Relaxed structures: Au(001) on WC-ended W2C(110) (ζ-Fe2N structure)

The metal film is strained to fit the substrate, and the learned potential PET-MAD placed it. DFT then relaxed the substrate's upper half and the film's two nearest planes, with the rest of the film rigid.

The strained film alone (56 Au atoms), relaxed in r2SCAN+rVV10:
56
Lattice="-7.6788 5.1952 0 -7.6788 -10.3903 0 0 0 29.5105" pbc="T T F"
Au -9.144 -6.8 17.748
Au -11.341 -3.059 17.746
Au -5.319 -1.568 17.75
Au -2.05 0.646 17.749
Au -4.791 1.365 17.742
Au -7.511 2.137 17.746
Au -6.415 -7.529 17.767
Au -11.899 -6.04 17.759
Au -14.667 -5.337 17.76
Au -5.877 -4.563 17.766
Au -8.617 -3.829 17.752
Au -2.568 -2.278 17.75
Au -8.061 -0.814 17.753
Au -10.799 -0.107 17.769
Au -8.072 -8.647 19.738
Au -12.998 -4.177 19.745
Au -4.227 -3.436 19.741
Au -6.965 -2.686 19.748
Au -9.169 1.038 19.744
Au -10.807 -7.898 19.752
Au -4.777 -6.404 19.758
Au -7.523 -5.661 19.755
Au -10.26 -4.931 19.75
Au -9.705 -1.96 19.752
Au -0.931 -1.207 19.771
Au -3.69 -0.466 19.766
Au -6.425 0.281 19.758
Au -5.865 3.238 19.758
Au -6.427 -7.513 21.778
Au -9.169 -6.77 21.778
Au -11.911 -6.028 21.778
Au -14.654 -5.286 21.778
Au -5.878 -4.544 21.778
Au -8.62 -3.802 21.778
Au -11.363 -3.06 21.778
Au -2.587 -2.317 21.778
Au -5.33 -1.575 21.778
Au -8.072 -0.833 21.778
Au -10.815 -0.091 21.778
Au -2.039 0.651 21.778
Au -4.781 1.393 21.778
Au -7.524 2.136 21.778
Au -8.072 -8.626 23.828
Au -10.815 -7.884 23.828
Au -4.781 -6.399 23.828
Au -7.524 -5.657 23.828
Au -10.266 -4.915 23.828
Au -13.008 -4.173 23.828
Au -4.233 -3.431 23.828
Au -6.975 -2.688 23.828
Au -9.717 -1.946 23.828
Au -0.942 -1.204 23.828
Au -3.684 -0.462 23.828
Au -6.427 0.28 23.828
Au -9.169 1.022 23.828
Au -5.878 3.249 23.828

The substrate's slab alone (36 C and 72 W atoms), relaxed in r2SCAN+rVV10:
108
Lattice="-7.6788 5.1952 0 -7.6788 -10.3903 0 0 0 29.5105" pbc="T T F"
C -14.22 -3.981 5.5
C -6.541 -3.981 5.5
C -10.38 -3.813 5.501
C -6.541 1.214 5.5
C -10.38 1.382 5.501
C -2.702 1.382 5.501
W -8.481 -9.811 5.801
W -8.481 -4.616 5.801
W -12.321 -3.177 5.8
W -4.642 -3.177 5.8
W -8.481 0.579 5.801
W -4.642 2.018 5.8
C -11.707 -6.5 6.342
C -7.867 -6.488 6.342
C -11.707 -1.305 6.342
C -7.867 -1.293 6.342
C -4.028 -1.305 6.342
C -7.867 3.902 6.342
W -9.785 -7.328 6.638
W -13.625 -5.66 6.638
W -5.946 -5.66 6.638
W -9.785 -2.133 6.638
W -2.106 -2.133 6.638
W -5.946 -0.465 6.638
W -7.132 -8.162 7.411
W -10.972 -4.827 7.41
W -7.132 -2.967 7.411
W -10.972 0.368 7.41
W -3.293 0.368 7.41
W -7.132 2.228 7.411
W -12.086 -7.373 8.35
W -8.247 -5.615 8.35
W -12.086 -2.178 8.35
W -4.407 -2.178 8.35
W -8.247 -0.42 8.35
W -0.568 -0.42 8.35
W -9.476 -8.198 9.237
W -13.316 -4.79 9.237
W -5.637 -4.79 9.237
W -9.476 -3.002 9.237
W -5.637 0.405 9.237
W -9.476 2.193 9.237
C -7.544 -9.065 9.292
C -11.383 -3.923 9.292
C -7.544 -3.87 9.292
C -3.704 -3.923 9.292
C -7.544 1.325 9.292
C -3.705 1.272 9.292
W -6.804 -7.371 10.249
C -12.554 -6.494 10.202
C -8.715 -6.494 10.202
C -4.875 -6.494 10.202
W -10.644 -5.617 10.249
W -6.804 -2.176 10.249
C -8.715 -1.299 10.202
C -4.875 -1.299 10.202
C -1.036 -1.299 10.202
W -10.644 -0.421 10.249
W -2.965 -0.421 10.249
W -6.804 3.019 10.249
W -7.962 -9.984 11.168
W -7.962 -4.789 11.168
W -11.801 -3.004 11.168
W -4.122 -3.004 11.168
W -7.962 0.406 11.168
W -4.122 2.191 11.168
W -9.272 -7.364 12.062
W -13.111 -5.625 12.064
W -5.433 -5.625 12.064
W -9.272 -2.169 12.062
W -5.433 -0.43 12.064
W -9.272 3.026 12.062
C -8.489 -9.106 12.962
W -6.566 -8.114 13.004
W -10.406 -4.874 13.006
C -12.329 -3.883 12.962
C -8.489 -3.911 12.962
C -4.65 -3.883 12.962
W -6.566 -2.918 13.004
W -10.406 0.321 13.006
W -2.727 0.321 13.006
C -8.489 1.284 12.962
C -4.65 1.313 12.962
W -6.566 2.277 13.004
W -11.501 -7.367 13.973
W -7.659 -5.619 13.975
W -11.501 -2.172 13.973
W -3.822 -2.172 13.973
W -7.659 -0.424 13.975
W -7.659 4.771 13.975
W -9.084 -8.265 14.719
W -12.923 -4.722 14.721
W -5.245 -4.722 14.721
W -9.084 -3.07 14.719
W -5.245 0.473 14.721
W -9.084 2.125 14.719
W -6.266 -7.325 15.489
W -10.107 -5.668 15.486
W -6.266 -2.13 15.489
W -10.107 -0.473 15.486
W -2.429 -0.473 15.486
W -6.266 3.065 15.489
C -8.322 -6.655 15.747
C -12.165 -6.334 15.748
C -8.322 -1.46 15.747
C -12.165 -1.139 15.748
C -4.486 -1.139 15.748
C -8.322 3.735 15.747

The strained film alone (56 Au atoms), relaxed in r2SCAN+rVV10:
56
Lattice="-7.6788 5.1952 0 -7.6788 -10.3903 0 0 0 29.5105" pbc="T T F"
Au -6.661 -7.46 18.1
Au -9.403 -6.718 18.1
Au -12.146 -5.976 18.1
Au -14.888 -5.233 18.1
Au -6.112 -4.491 18.1
Au -8.855 -3.749 18.1
Au -11.597 -3.007 18.1
Au -2.821 -2.265 18.1
Au -5.564 -1.522 18.1
Au -8.306 -0.78 18.1
Au -11.049 -0.038 18.1
Au -2.273 0.704 18.1
Au -5.016 1.446 18.1
Au -7.758 2.188 18.1
Au -8.305 -8.571 20.099
Au -11.047 -7.828 20.099
Au -5.014 -6.344 20.099
Au -7.757 -5.602 20.099
Au -10.499 -4.86 20.099
Au -13.241 -4.118 20.099
Au -4.466 -3.375 20.099
Au -7.208 -2.633 20.099
Au -9.95 -1.891 20.099
Au -1.175 -1.149 20.099
Au -3.917 -0.407 20.099
Au -6.66 0.335 20.099
Au -9.402 1.078 20.099
Au -6.111 3.304 20.099
Au -6.657 -7.453 22.117
Au -9.399 -6.71 22.117
Au -12.142 -5.968 22.117
Au -14.884 -5.226 22.117
Au -6.108 -4.484 22.117
Au -8.851 -3.742 22.117
Au -11.593 -3 22.117
Au -2.817 -2.257 22.117
Au -5.56 -1.515 22.117
Au -8.302 -0.773 22.117
Au -11.044 -0.031 22.117
Au -2.269 0.711 22.117
Au -5.011 1.453 22.117
Au -7.754 2.196 22.117
Au -8.302 -8.566 24.167
Au -11.045 -7.824 24.167
Au -5.011 -6.339 24.167
Au -7.754 -5.597 24.167
Au -10.496 -4.855 24.167
Au -13.239 -4.113 24.167
Au -4.463 -3.371 24.167
Au -7.205 -2.628 24.167
Au -9.948 -1.886 24.167
Au -1.172 -1.144 24.167
Au -3.914 -0.402 24.167
Au -6.657 0.34 24.167
Au -9.399 1.082 24.167
Au -6.108 3.309 24.167
